Relaxed surfaces of YCo (R-3m)

Miller indices refer to the conventional cell with roughly a = 3.9 Å, c = 20.8 Å. A slab's termination, or an adsorbate's site, needn't be the most stable one. Unless it was free, the lattice is the bulk crystal's, which may come from another functional.

A (0001) slab (4 Co and 4 Y atoms), relaxed in r2SCAN:
8
Lattice="3.9085 0 0 -1.9543 3.3849 0 0 0 25.9819" pbc="T T F"
Y 0 2.257 7.741
Co 0 0 9.471
Co 1.954 1.128 9.558
Y 0 2.257 11.418
Y 1.954 1.128 14.563
Co 0 2.257 16.424
Co 0 0 16.51
Y 1.954 1.128 18.242
